Relaxed point defects in Si3Ge2 (P41212)

Each is one defect in a periodic cell, named by the atoms that it adds and removes. Nearby atoms may have rearranged, and its site needn't be the most stable one. Unless it was free, the lattice is the bulk crystal's, which may come from another functional.

One Ge vacancy (Ge23Si36, charge +2), relaxed in r2SCAN+rVV10:
59
Lattice="0 -8.9525 -5.3174 -8.9525 0 -5.3174 8.9525 8.9525 -5.3174" pbc="T T T"
Ge -0.182 1.505 -13.646
Si -2.68 -2.639 -13.225
Ge 1.421 -0.167 -12.847
Si -0.627 -3.273 -12.227
Si -1.846 1.856 -11.941
Si 3.327 0.64 -11.644
Ge -4.339 -3.043 -11.478
Ge 0.218 -1.373 -11.055
Si -1.24 3.865 -10.896
Si -6.394 -6.207 -10.663
Si 2.647 2.674 -10.67
Ge -0.001 7.385 -10.714
Si 3.888 -1.207 -10.325
Si -5.186 -1.119 -10.233
Ge -1.418 0.237 -10.219
Ge 7.556 0.313 -10.126
Ge -3.108 -4.253 -9.735
Si 0.621 3.26 -9.628
Si 1.841 -1.85 -9.349
Si 1.826 7.123 -9.213
Si -3.277 -0.606 -8.977
Ge -4.684 -5.905 -8.907
Si 5.689 -0.606 -8.939
Ge 4.24 3.096 -8.916
Si 1.213 -3.92 -8.38
Ge -0.211 1.391 -8.404
Si -7.722 -3.629 -8.265
Si 1.191 5.063 -8.26
Si -2.648 -2.647 -7.998
Si 6.292 6.278 -8.033
Si -3.775 -7.761 -7.685
Si 5.094 1.246 -7.663
Si -3.842 1.253 -7.671
Ge 1.418 -0.242 -7.606
Ge -5.9 -4.679 -7.11
Ge 3.071 -4.666 -7.1
Si -0.602 -3.33 -7.052
Ge 3.107 4.275 -7.08
Si 8.304 5.702 -6.948
Si -1.626 -7.281 -6.757
Si -1.81 1.844 -6.677
Si 3.266 0.632 -6.365
Ge -4.223 -3.136 -6.268
Ge 4.723 5.881 -6.247
Si -5.471 0.754 -6.074
Ge 0.19 -1.444 -5.849
Si -1.185 -5.171 -5.734
Si -1.225 3.813 -5.576
Si 2.667 2.664 -5.374
Ge -1.451 0.133 -5.05
Si -5.158 -1.299 -5.042
Ge -3.048 -4.317 -4.464
Ge 5.849 4.731 -4.373
Si 0.59 -5.536 -4.254
Si 0.65 3.107 -4.307
Si 1.619 -1.455 -3.913
Si -3.275 -0.643 -3.735
Ge 4.227 3.095 -3.588
Ge 0.027 0.981 -3.215

One Ge vacancy (Ge23Si36, charge +4), relaxed in r2SCAN+rVV10:
59
Lattice="0 -8.9525 -5.3174 -8.9525 0 -5.3174 8.9525 8.9525 -5.3174" pbc="T T T"
Ge -0.22 1.422 -13.659
Si -2.653 -2.627 -13.275
Ge 1.387 -0.201 -12.837
Si -0.625 -3.26 -12.235
Si -1.838 1.854 -11.941
Si 3.266 0.616 -11.636
Ge -4.271 -3.07 -11.528
Ge 0.202 -1.382 -11.028
Si -1.205 3.877 -10.933
Ge 0.059 7.372 -10.753
Si -6.431 -6.211 -10.691
Si 2.655 2.643 -10.63
Si 3.883 -1.215 -10.333
Si -5.049 -1.128 -10.295
Ge -1.408 0.248 -10.207
Ge 7.567 0.265 -10.184
Ge -3.119 -4.269 -9.733
Si 0.632 3.28 -9.632
Si 1.847 -1.804 -9.339
Si 1.836 7.108 -9.193
Si 5.681 -0.6 -8.965
Ge -4.723 -5.913 -8.942
Si -3.231 -0.611 -8.932
Ge 4.243 3.088 -8.891
Ge -0.19 1.413 -8.418
Si 1.226 -3.816 -8.33
Si -7.7 -3.842 -8.248
Si 1.202 5.053 -8.24
Si -2.668 -2.674 -7.996
Si 6.273 6.295 -7.991
Si -3.878 -7.763 -7.687
Si 5.114 1.245 -7.659
Ge 1.434 -0.196 -7.619
Si -3.815 1.243 -7.621
Ge -5.866 -4.741 -7.062
Ge 3.071 -4.658 -7.102
Ge 3.115 4.26 -7.057
Si -0.641 -3.31 -7.032
Si 8.328 5.733 -7.006
Si -1.755 1.816 -6.67
Si -1.857 -7.121 -6.641
Si 3.274 0.628 -6.366
Ge -4.235 -3.138 -6.255
Ge 4.717 5.867 -6.221
Si -5.417 0.775 -6
Ge 0.252 -1.43 -5.869
Si -1.237 -5.084 -5.635
Si -1.24 3.831 -5.603
Si 2.712 2.647 -5.336
Si -5.156 -1.302 -5.027
Ge -1.411 0.123 -4.966
Ge -3.093 -4.267 -4.4
Si 0.706 3.315 -4.355
Ge 5.882 4.721 -4.391
Si 0.551 -5.659 -4.255
Si 1.909 -2.102 -4.336
Si -3.276 -0.647 -3.696
Ge 4.273 3.098 -3.555
Ge -0.467 1.595 -3.257

One Ge vacancy (Ge23Si36, charge -2), loosely relaxed in r2SCAN+rVV10:
59
Lattice="0 -8.9525 -5.3174 -8.9525 0 -5.3174 8.9525 8.9525 -5.3174" pbc="T T T"
Ge -0.192 1.416 -13.706
Si -2.695 -2.634 -13.256
Ge 1.429 -0.21 -12.853
Si -0.644 -3.27 -12.26
Si -1.819 1.844 -11.97
Si 3.329 0.642 -11.648
Ge -4.356 -3.049 -11.504
Ge 0.215 -1.38 -11.041
Si -1.216 3.892 -10.947
Si -6.319 -6.329 -10.609
Si 2.643 2.667 -10.637
Si 3.891 -1.203 -10.32
Ge 7.733 0.159 -10.267
Si -5.262 -1.176 -10.229
Ge -1.457 0.225 -10.214
Ge -3.13 -4.233 -9.722
Si 0.593 3.244 -9.602
Si 1.839 -1.822 -9.311
Si 1.891 7.096 -9.234
Si -3.351 -0.596 -8.98
Si 5.78 -0.61 -9.041
Ge -4.698 -5.889 -8.859
Ge 4.266 3.101 -8.909
Si 1.195 -3.884 -8.356
Ge -0.308 1.398 -8.359
Si -7.736 -3.779 -8.336
Si 1.198 5.082 -8.273
Si -2.699 -2.629 -7.979
Si 6.363 6.321 -7.975
Si 5.114 1.214 -7.691
Si -3.735 -7.728 -7.648
Ge 1.367 -0.218 -7.568
Si -4.091 1.15 -7.588
Ge -5.89 -4.67 -7.071
Ge 3.032 -4.718 -7.052
Ge 3.103 4.271 -7.081
Si -0.638 -3.282 -7.026
Si 8.42 5.751 -6.922
Si -1.584 -7.216 -6.751
Si -1.975 1.806 -6.631
Si 3.255 0.629 -6.354
Si -6.125 0.515 -6.329
Ge -4.271 -3.059 -6.205
Ge 4.729 5.879 -6.245
Ge -8.338 -1.301 -5.879
Ge 0.205 -1.442 -5.778
Si -1.176 -5.143 -5.696
Si -1.279 3.833 -5.631
Si 2.629 2.681 -5.366
Si -5.091 -1.166 -4.972
Ge -1.325 0.247 -4.909
Ge -3.034 -4.259 -4.436
Ge 5.847 4.689 -4.376
Si 0.629 -5.643 -4.292
Si 0.582 3.202 -4.332
Si 1.58 -1.579 -3.809
Si -3.197 -0.601 -3.693
Ge 4.196 3.058 -3.567
Ge 0.244 1.143 -3.079

One Ge vacancy (Ge23Si36, charge -4), loosely relaxed in r2SCAN+rVV10:
59
Lattice="0 -8.9525 -5.3174 -8.9525 0 -5.3174 8.9525 8.9525 -5.3174" pbc="T T T"
Ge -0.229 1.408 -13.732
Si -2.679 -2.647 -13.278
Ge 1.391 -0.234 -12.9
Si -0.626 -3.28 -12.275
Si -1.817 1.843 -11.967
Si 3.266 0.624 -11.666
Ge -4.295 -3.072 -11.52
Ge 0.217 -1.389 -11.054
Si -1.206 3.912 -10.992
Si -6.314 -6.423 -10.697
Si 2.641 2.671 -10.656
Si 3.852 -1.211 -10.313
Ge 7.609 0.175 -10.27
Si -5.181 -1.222 -10.24
Ge -1.422 0.232 -10.21
Ge -3.092 -4.266 -9.719
Si 0.605 3.268 -9.628
Si 1.805 7.141 -9.37
Si 1.818 -1.85 -9.298
Si -3.294 -0.597 -8.962
Si 5.718 -0.61 -9.008
Ge -4.737 -5.9 -8.91
Ge 4.248 3.092 -8.894
Si -7.723 -3.751 -8.377
Ge -0.235 1.408 -8.365
Si 1.198 -3.908 -8.311
Si 1.209 5.13 -8.326
Si -2.656 -2.643 -7.967
Si 6.333 6.341 -7.967
Si -3.818 -7.723 -7.651
Si 5.095 1.213 -7.657
Ge 1.387 -0.243 -7.537
Si -3.977 1.157 -7.532
Ge -5.893 -4.672 -7.098
Ge 3.071 -4.73 -7.051
Ge 3.061 4.258 -7.063
Si -0.604 -3.256 -6.943
Si 8.405 5.79 -6.945
Si -1.735 -7.151 -6.716
Si -6.06 0.451 -6.578
Si -1.872 1.809 -6.628
Si 3.268 0.612 -6.308
Ge -4.27 -3.062 -6.214
Ge 4.707 5.871 -6.239
Ge -8.452 -1.138 -6.032
Si -1.21 -5.129 -5.651
Ge 0.277 -1.421 -5.652
Si -1.209 3.825 -5.612
Si 2.615 2.657 -5.308
Si -5.112 -1.129 -5.05
Ge -1.327 0.271 -4.847
Ge -3.065 -4.237 -4.408
Ge 5.865 4.683 -4.399
Si 0.651 -5.662 -4.315
Si 0.567 3.136 -4.225
Si 1.765 -1.505 -3.678
Si -3.255 -0.588 -3.707
Ge 4.254 3.033 -3.556
Ge 0.136 1.077 -2.899

One Ge vacancy (Ge23Si36, charge +1, atomic moments summing to 0.4 μB), loosely relaxed in r2SCAN+rVV10:
59
Lattice="0 -8.9525 -5.3174 -8.9525 0 -5.3174 8.9525 8.9525 -5.3174" pbc="T T T"
Ge -0.159 1.52 -13.649
Si -2.689 -2.644 -13.213
Ge 1.436 -0.166 -12.833
Si -0.639 -3.276 -12.21
Si -1.825 1.884 -11.945
Si 3.338 0.65 -11.622
Ge -4.358 -3.064 -11.486
Ge 0.22 -1.368 -11.048
Si -1.216 3.898 -10.892
Ge 0.162 7.469 -10.767
Si 2.651 2.687 -10.651
Si -6.348 -6.274 -10.638
Si 3.899 -1.199 -10.305
Si -5.199 -1.124 -10.26
Ge -1.425 0.246 -10.227
Ge 7.607 0.301 -10.13
Ge -3.133 -4.258 -9.723
Si 0.619 3.261 -9.604
Si 1.842 -1.848 -9.341
Si 1.883 7.103 -9.174
Si -3.292 -0.606 -9.001
Ge -4.699 -5.908 -8.88
Si 5.724 -0.605 -8.942
Ge 4.257 3.117 -8.912
Si 1.211 -3.93 -8.382
Ge -0.255 1.401 -8.391
Si -7.71 -3.63 -8.279
Si 1.185 5.069 -8.239
Si -2.67 -2.643 -8.004
Si 6.325 6.298 -8.002
Si -3.758 -7.751 -7.667
Si -3.948 1.195 -7.665
Si 5.115 1.258 -7.672
Ge 1.399 -0.223 -7.615
Ge -5.883 -4.668 -7.096
Ge 3.058 -4.71 -7.089
Si -0.616 -3.327 -7.072
Ge 3.115 4.288 -7.076
Si 8.352 5.744 -6.931
Si -1.605 -7.274 -6.749
Si -1.899 1.83 -6.676
Si 3.268 0.638 -6.389
Ge -4.225 -3.117 -6.243
Si -5.763 0.59 -6.242
Ge 4.734 5.889 -6.232
Ge 0.174 -1.442 -5.87
Si -1.168 -5.162 -5.73
Si -1.259 3.799 -5.578
Si 2.669 2.666 -5.386
Ge -1.467 0.135 -5.052
Si -5.117 -1.282 -4.999
Ge -3.022 -4.295 -4.452
Ge 5.853 4.722 -4.361
Si 0.632 -5.535 -4.283
Si 0.64 3.104 -4.33
Si 1.603 -1.45 -3.943
Si -3.262 -0.638 -3.708
Ge 4.224 3.075 -3.594
Ge 0.035 0.974 -3.237

One Ge vacancy (Ge23Si36, charge +3, atomic moments summing to 0.4 μB), relaxed in r2SCAN+rVV10:
59
Lattice="0 -8.9525 -5.3174 -8.9525 0 -5.3174 8.9525 8.9525 -5.3174" pbc="T T T"
Ge -0.215 1.44 -13.66
Si -2.645 -2.636 -13.271
Ge 1.395 -0.198 -12.851
Si -0.619 -3.267 -12.239
Si -1.836 1.861 -11.941
Si 3.28 0.617 -11.642
Ge -4.27 -3.079 -11.528
Ge 0.209 -1.378 -11.043
Si -1.21 3.885 -10.928
Ge 0.079 7.445 -10.817
Si -6.404 -6.219 -10.685
Si 2.649 2.642 -10.634
Si 3.882 -1.212 -10.323
Si -5.068 -1.139 -10.305
Ge -1.405 0.247 -10.214
Ge 7.545 0.289 -10.168
Ge -3.112 -4.267 -9.73
Si 0.624 3.274 -9.627
Si 1.839 -1.81 -9.338
Si 1.829 7.116 -9.225
Si -3.238 -0.614 -8.958
Si 5.684 -0.604 -8.951
Ge -4.717 -5.905 -8.926
Ge 4.241 3.087 -8.893
Ge -0.212 1.413 -8.403
Si -7.718 -3.821 -8.253
Si 1.225 -3.841 -8.342
Si 1.201 5.064 -8.259
Si -2.663 -2.666 -7.994
Si 6.273 6.298 -7.998
Si -3.857 -7.755 -7.688
Si 5.108 1.245 -7.653
Ge 1.423 -0.201 -7.61
Si -3.828 1.234 -7.647
Ge -5.877 -4.732 -7.068
Ge 3.077 -4.664 -7.105
Ge 3.104 4.265 -7.062
Si -0.628 -3.309 -7.034
Si 8.322 5.735 -6.995
Si -1.819 -7.143 -6.65
Si -1.782 1.821 -6.65
Si 3.266 0.637 -6.358
Ge -4.24 -3.134 -6.256
Ge 4.713 5.871 -6.224
Si -5.491 0.734 -6.089
Ge 0.225 -1.424 -5.855
Si -1.231 -5.093 -5.655
Si -1.234 3.833 -5.594
Si 2.683 2.658 -5.335
Si -5.147 -1.293 -5.027
Ge -1.393 0.148 -4.947
Ge -3.09 -4.273 -4.412
Ge 5.877 4.722 -4.389
Si 0.566 -5.644 -4.274
Si 0.671 3.254 -4.323
Si 1.853 -1.984 -4.238
Si -3.267 -0.637 -3.706
Ge 4.265 3.095 -3.57
Ge -0.272 1.403 -3.136

One Ge vacancy (Ge23Si36, charge -1, atomic moments summing to 0.4 μB), loosely relaxed in r2SCAN+rVV10:
59
Lattice="0 -8.9525 -5.3174 -8.9525 0 -5.3174 8.9525 8.9525 -5.3174" pbc="T T T"
Ge -0.174 1.473 -13.678
Si -2.694 -2.644 -13.247
Ge 1.429 -0.181 -12.822
Si -0.656 -3.275 -12.229
Si -1.811 1.903 -11.962
Si 3.327 0.652 -11.617
Ge -4.358 -3.084 -11.522
Ge 0.202 -1.368 -11.037
Si -1.181 3.951 -10.929
Si -6.357 -6.359 -10.633
Si 2.646 2.688 -10.63
Si -5.215 -1.17 -10.301
Si 3.9 -1.199 -10.303
Ge 7.708 0.236 -10.223
Ge -1.459 0.254 -10.227
Ge -3.154 -4.261 -9.723
Si 0.599 3.258 -9.583
Si 1.833 -1.832 -9.324
Si 1.905 7.087 -9.15
Si -3.337 -0.611 -9.009
Si 5.783 -0.604 -9.008
Ge -4.717 -5.922 -8.877
Ge 4.277 3.127 -8.913
Si 1.196 -3.916 -8.383
Ge -0.321 1.406 -8.367
Si -7.702 -3.705 -8.336
Si 1.19 5.072 -8.227
Si -2.697 -2.642 -8.002
Si 6.388 6.326 -7.955
Si 5.13 1.247 -7.697
Si -3.753 -7.736 -7.638
Ge 1.363 -0.208 -7.598
Si -4.118 1.105 -7.615
Ge -5.88 -4.669 -7.084
Ge 3.03 -4.749 -7.076
Si -0.632 -3.301 -7.063
Ge 3.12 4.277 -7.07
Si 8.471 5.837 -6.91
Si -1.602 -7.218 -6.762
Si -2.009 1.796 -6.649
Si 3.264 0.636 -6.398
Ge -4.241 -3.086 -6.209
Si -6.107 0.411 -6.236
Ge 4.743 5.884 -6.229
Ge 0.174 -1.436 -5.837
Si -1.169 -5.141 -5.712
Ge -8.365 -1.225 -5.717
Si -1.299 3.806 -5.62
Si 2.638 2.664 -5.383
Ge -1.396 0.206 -4.961
Si -5.076 -1.247 -4.912
Ge -3.002 -4.257 -4.425
Si 0.584 3.15 -4.352
Ge 5.854 4.686 -4.366
Si 0.632 -5.591 -4.292
Si 1.63 -1.544 -3.945
Si -3.208 -0.616 -3.665
Ge 4.199 3.032 -3.582
Ge 0.143 1.068 -3.153

One Ge vacancy (Ge23Si36, charge -3, atomic moments summing to 0.4 μB), loosely relaxed in r2SCAN+rVV10:
59
Lattice="0 -8.9525 -5.3174 -8.9525 0 -5.3174 8.9525 8.9525 -5.3174" pbc="T T T"
Ge -0.212 1.405 -13.722
Si -2.688 -2.642 -13.274
Ge 1.409 -0.223 -12.869
Si -0.638 -3.272 -12.271
Si -1.817 1.842 -11.971
Si 3.298 0.633 -11.656
Ge -4.325 -3.059 -11.519
Ge 0.21 -1.384 -11.045
Si -1.208 3.901 -10.971
Si -6.319 -6.373 -10.648
Si 2.645 2.668 -10.643
Si 3.869 -1.208 -10.317
Ge 7.67 0.168 -10.277
Si -5.225 -1.204 -10.242
Ge -1.446 0.228 -10.212
Ge -3.114 -4.247 -9.725
Si 0.6 3.256 -9.615
Si 1.826 -1.833 -9.306
Si 1.858 7.114 -9.286
Si -3.33 -0.599 -8.974
Si 5.749 -0.61 -9.028
Ge -4.714 -5.894 -8.883
Ge 4.26 3.098 -8.901
Si -7.725 -3.776 -8.358
Ge -0.276 1.404 -8.365
Si 1.195 -3.893 -8.336
Si 1.204 5.102 -8.294
Si -2.681 -2.636 -7.976
Si 6.356 6.335 -7.966
Si 5.104 1.213 -7.676
Si -3.777 -7.725 -7.647
Ge 1.373 -0.227 -7.555
Si -4.04 1.149 -7.562
Ge -5.888 -4.674 -7.081
Ge 3.049 -4.724 -7.053
Ge 3.086 4.263 -7.071
Si -0.623 -3.266 -6.988
Si 8.422 5.77 -6.933
Si -1.658 -7.177 -6.74
Si -1.928 1.81 -6.633
Si -6.091 0.484 -6.432
Si 3.259 0.62 -6.334
Ge -4.269 -3.06 -6.208
Ge 4.72 5.875 -6.242
Ge -8.386 -1.23 -5.929
Si -1.195 -5.132 -5.672
Ge 0.24 -1.432 -5.719
Si -1.249 3.833 -5.629
Si 2.619 2.669 -5.339
Si -5.095 -1.15 -5
Ge -1.321 0.266 -4.879
Ge -3.048 -4.243 -4.417
Ge 5.856 4.682 -4.39
Si 0.637 -5.658 -4.301
Si 0.568 3.178 -4.287
Si 1.672 -1.563 -3.759
Si -3.218 -0.591 -3.696
Ge 4.221 3.043 -3.562
Ge 0.197 1.13 -2.993

One Si vacancy (Ge24Si35, charge +2), relaxed in r2SCAN+rVV10:
59
Lattice="0 -8.9525 -5.3174 -8.9525 0 -5.3174 8.9525 8.9525 -5.3174" pbc="T T T"
Ge -0.216 1.385 -13.711
Si -2.634 -2.645 -13.298
Ge 1.412 -0.241 -12.872
Si -0.605 -3.28 -12.294
Si -1.831 1.809 -11.937
Si 3.27 0.567 -11.643
Ge -4.221 -3.023 -11.509
Ge 0.217 -1.423 -11.048
Si -1.181 3.842 -10.957
Ge 0.244 7.598 -11.041
Si 2.652 2.606 -10.68
Si 3.879 -1.254 -10.322
Si -5.078 -1.161 -10.293
Ge -1.398 0.197 -10.188
Ge 7.528 0.232 -10.231
Ge -3.141 -4.399 -9.772
Si 0.643 3.244 -9.638
Si 1.844 -1.835 -9.3
Si 1.827 7.119 -9.307
Ge -4.789 -6.198 -9.184
Si 5.689 -0.622 -8.979
Si -3.264 -0.622 -8.94
Ge 4.228 3.052 -8.913
Ge -0.172 1.372 -8.407
Si 1.105 -3.867 -8.326
Si -7.647 -3.734 -8.279
Si 1.225 5.081 -8.314
Si -2.7 -2.721 -8.016
Si 6.319 6.262 -7.973
Si -3.867 -7.828 -7.68
Si 5.105 1.217 -7.665
Si -3.825 1.237 -7.567
Ge 1.422 -0.25 -7.547
Ge 3.188 -4.431 -7.381
Ge -5.854 -4.872 -7.221
Ge 3.084 4.242 -7.08
Si 8.358 5.688 -6.962
Si -0.648 -3.226 -6.927
Si -1.868 -7.133 -6.668
Si -1.756 1.811 -6.666
Ge -4.323 -3.137 -6.301
Si 3.277 0.625 -6.345
Ge 4.711 5.837 -6.241
Si -5.536 0.87 -5.999
Si -1.329 -5.078 -5.689
Ge 0.254 -1.365 -5.685
Si -1.216 3.84 -5.674
Si 2.631 2.651 -5.342
Si -5.084 -1.227 -4.989
Ge -1.387 0.228 -4.889
Ge -3.173 -4.237 -4.41
Ge 5.898 4.689 -4.425
Si 0.592 3.245 -4.326
Si 0.214 -5.443 -4.041
Si 1.867 -1.647 -3.888
Si -3.219 -0.688 -3.668
Ge 4.306 3.015 -3.64
Ge -0.236 1.423 -3.053
Ge 1.477 -0.003 -2.057

One Si vacancy (Ge24Si35, charge +4), relaxed in r2SCAN+rVV10:
59
Lattice="0 -8.9525 -5.3174 -8.9525 0 -5.3174 8.9525 8.9525 -5.3174" pbc="T T T"
Ge -0.253 1.354 -13.694
Si -2.634 -2.641 -13.3
Ge 1.397 -0.234 -12.87
Si -0.607 -3.261 -12.3
Si -1.859 1.798 -11.927
Si 3.234 0.586 -11.62
Ge -4.236 -3.001 -11.516
Ge 0.22 7.542 -11.065
Ge 0.206 -1.42 -11.042
Si -1.194 3.822 -10.963
Si 2.629 2.605 -10.603
Si -5.112 -1.155 -10.294
Si 3.863 -1.247 -10.324
Ge -1.393 0.219 -10.18
Ge 7.528 0.193 -10.224
Ge -3.026 -4.217 -9.742
Ge 5.83 4.664 -9.688
Si 0.611 3.247 -9.611
Si 1.834 -1.819 -9.301
Si 1.791 7.125 -9.31
Si -3.3 -0.575 -8.956
Si 5.665 -0.624 -8.977
Ge 4.233 3.047 -8.88
Ge -4.405 -5.814 -8.585
Ge -0.198 1.388 -8.382
Si -7.626 -3.812 -8.309
Si 1.08 -3.848 -8.344
Si 1.218 5.089 -8.311
Si -2.691 -2.605 -7.957
Si 6.333 6.27 -7.981
Si 5.089 1.202 -7.652
Si -3.86 -7.885 -7.615
Ge 1.402 -0.236 -7.555
Si -3.818 1.371 -7.646
Ge 3.151 -4.389 -7.387
Ge 3.088 4.274 -7.088
Ge -5.89 -4.743 -6.988
Si 8.366 5.641 -6.98
Si -0.661 -3.218 -6.941
Si -1.81 -7.151 -6.659
Si -5.5 0.241 -6.593
Si -1.774 1.834 -6.64
Si 3.251 0.628 -6.348
Ge 4.715 5.865 -6.252
Ge -4.261 -3.127 -6.218
Si -1.294 -5.083 -5.7
Ge 0.218 -1.377 -5.736
Si -1.201 3.866 -5.67
Si 2.621 2.668 -5.379
Si -5.086 -1.288 -4.929
Ge -1.391 0.228 -4.92
Ge 5.908 4.718 -4.443
Si 0.609 3.257 -4.341
Si 0.232 -5.517 -4.052
Si 1.816 -1.776 -4.004
Si -3.2 -0.667 -3.697
Ge 4.257 3.107 -3.687
Ge -0.237 1.429 -3.103
Ge 1.344 -0.204 -2.235

One Si vacancy (Ge24Si35, charge -2), loosely relaxed in r2SCAN+rVV10:
59
Lattice="0 -8.9525 -5.3174 -8.9525 0 -5.3174 8.9525 8.9525 -5.3174" pbc="T T T"
Ge -0.072 1.553 -13.8
Si -2.761 -2.69 -13.247
Ge 1.405 -0.198 -12.883
Si -0.683 -3.273 -12.271
Si -1.738 1.867 -12.02
Ge -4.467 -3.254 -11.577
Si 3.274 0.615 -11.618
Ge 0.239 -1.404 -11.073
Ge 0.269 7.619 -11.043
Si -1.214 3.886 -10.93
Si 2.654 2.666 -10.624
Si -5.106 -1.264 -10.362
Si 3.879 -1.207 -10.297
Ge -1.377 0.228 -10.262
Ge 7.596 0.279 -10.2
Ge -3.286 -4.436 -9.739
Si 0.622 3.266 -9.61
Si 1.843 -1.862 -9.316
Si 1.865 7.15 -9.307
Ge -5.068 -6.126 -9.068
Si -3.248 -0.681 -9.053
Si 5.723 -0.611 -8.961
Ge 4.274 3.112 -8.892
Ge -0.204 1.382 -8.403
Si 1.225 -3.902 -8.319
Si -7.708 -3.773 -8.264
Si 1.192 5.115 -8.291
Si -2.696 -2.745 -8.045
Si 6.319 6.317 -7.951
Si -3.845 1.154 -7.707
Si 5.138 1.248 -7.655
Si -3.873 -7.7 -7.644
Ge 1.42 -0.245 -7.579
Ge -5.851 -4.722 -7.079
Ge 3.071 4.264 -7.063
Si -0.624 -3.277 -7.02
Ge 2.809 -5.054 -6.892
Si 8.364 5.733 -6.934
Si -1.825 1.785 -6.686
Si -1.825 -7.073 -6.636
Si 3.289 0.607 -6.353
Ge -4.244 -3.078 -6.225
Ge 4.703 5.871 -6.22
Si -5.564 0.935 -6.148
Ge 0.236 -1.401 -5.736
Si -1.091 -5.077 -5.591
Si -1.317 3.825 -5.646
Si 2.614 2.634 -5.346
Si -5.063 -1.132 -5.03
Ge -1.395 0.219 -4.893
Si 0.986 -5.536 -4.466
Ge -3.026 -4.233 -4.407
Si 0.557 3.263 -4.352
Ge 5.823 4.667 -4.387
Si 1.84 -1.717 -3.912
Si -3.253 -0.605 -3.627
Ge 4.173 3.049 -3.547
Ge -0.219 1.414 -3.059
Ge 1.509 -0.055 -2.13

One Si vacancy (Ge24Si35, charge -4), loosely relaxed in r2SCAN+rVV10:
59
Lattice="0 -8.9525 -5.3174 -8.9525 0 -5.3174 8.9525 8.9525 -5.3174" pbc="T T T"
Ge -0.102 1.544 -13.81
Si -2.664 -2.66 -13.273
Ge 1.392 -0.201 -12.911
Si -0.605 -3.272 -12.287
Si -1.753 1.814 -12.003
Si 3.297 0.609 -11.681
Ge -4.33 -3.153 -11.58
Ge 0.239 -1.377 -11.071
Ge 0.277 7.531 -11.087
Si -1.209 3.854 -10.965
Si 2.663 2.652 -10.665
Si -5.079 -1.242 -10.324
Si 3.886 -1.208 -10.326
Ge -1.422 0.223 -10.214
Ge 7.62 0.23 -10.223
Si -7.858 -5.811 -10.008
Ge -3.162 -4.329 -9.718
Si 0.633 3.257 -9.63
Si 1.84 -1.829 -9.325
Si 1.886 7.131 -9.327
Ge -4.927 -6.046 -9.149
Si 5.743 -0.619 -8.999
Si -3.289 -0.603 -8.937
Ge 4.277 3.084 -8.907
Si -7.717 -3.97 -8.443
Ge -0.229 1.402 -8.381
Si 1.268 -3.859 -8.295
Si 1.242 5.104 -8.309
Si -2.682 -2.677 -7.996
Si 6.328 6.293 -7.994
Si -3.831 -7.673 -7.691
Si 5.134 1.218 -7.665
Ge 1.415 -0.225 -7.566
Si -3.942 1.196 -7.552
Ge -5.826 -4.761 -7.152
Ge 3.102 4.238 -7.06
Si -0.619 -3.296 -7.003
Si 8.404 5.648 -7.035
Ge 2.875 -4.895 -6.786
Si -1.802 -7.105 -6.638
Si -1.85 1.823 -6.642
Si 3.294 0.615 -6.325
Ge -4.279 -3.079 -6.236
Ge 4.735 5.858 -6.23
Si -5.789 0.972 -6.049
Ge 0.243 -1.422 -5.75
Si -1.063 -5.127 -5.573
Si -1.238 3.86 -5.625
Si 2.663 2.647 -5.295
Si -5.079 -1.105 -5.086
Ge -1.371 0.221 -4.891
Ge -3.031 -4.264 -4.455
Ge 5.862 4.668 -4.378
Si 0.611 3.266 -4.305
Si 1.839 -1.84 -3.972
Si -3.258 -0.61 -3.664
Ge 4.174 3.113 -3.453
Ge -0.173 1.373 -3.047
Ge 1.546 -0.183 -2.192

One Si vacancy (Ge24Si35, charge +1, atomic moments summing to 0.4 μB), loosely relaxed in r2SCAN+rVV10:
59
Lattice="0 -8.9525 -5.3174 -8.9525 0 -5.3174 8.9525 8.9525 -5.3174" pbc="T T T"
Ge -0.172 1.433 -13.749
Si -2.68 -2.65 -13.285
Ge 1.403 -0.233 -12.883
Si -0.634 -3.27 -12.292
Si -1.797 1.845 -11.972
Si 3.265 0.573 -11.649
Ge -4.285 -3.066 -11.518
Ge 0.218 -1.412 -11.055
Ge 0.243 7.604 -11.034
Si -1.202 3.865 -10.936
Si 2.65 2.62 -10.686
Si -5.079 -1.174 -10.298
Si 3.878 -1.239 -10.319
Ge -1.39 0.22 -10.215
Ge 7.539 0.249 -10.23
Ge -3.153 -4.381 -9.773
Si 0.636 3.255 -9.637
Si 1.842 -1.824 -9.305
Si 1.832 7.117 -9.302
Ge -4.793 -6.201 -9.198
Si -3.251 -0.628 -8.967
Si 5.693 -0.61 -8.977
Ge 4.231 3.066 -8.917
Ge -0.171 1.378 -8.408
Si 1.129 -3.849 -8.334
Si -7.694 -3.736 -8.281
Si 1.21 5.086 -8.302
Si -2.699 -2.715 -8.024
Si 6.322 6.261 -7.961
Si -3.867 -7.826 -7.683
Si 5.118 1.235 -7.662
Si -3.816 1.207 -7.582
Ge 1.434 -0.235 -7.547
Ge -5.871 -4.85 -7.23
Ge 3.037 -4.623 -7.138
Ge 3.078 4.246 -7.072
Si -0.651 -3.225 -6.969
Si 8.361 5.709 -6.941
Si -1.865 -7.121 -6.678
Si -1.76 1.805 -6.664
Ge -4.306 -3.154 -6.299
Si 3.291 0.635 -6.331
Ge 4.707 5.84 -6.228
Si -5.519 0.85 -6.006
Si -1.296 -5.07 -5.696
Ge 0.262 -1.374 -5.696
Si -1.233 3.842 -5.67
Si 2.629 2.657 -5.321
Si -5.077 -1.248 -4.993
Ge -1.378 0.22 -4.888
Ge -3.137 -4.245 -4.409
Ge 5.855 4.676 -4.393
Si 0.582 3.262 -4.327
Si 0.441 -5.487 -4.248
Si 1.87 -1.659 -3.882
Si -3.218 -0.691 -3.668
Ge 4.252 3.016 -3.559
Ge -0.226 1.424 -3.057
Ge 1.484 -0.006 -2.056
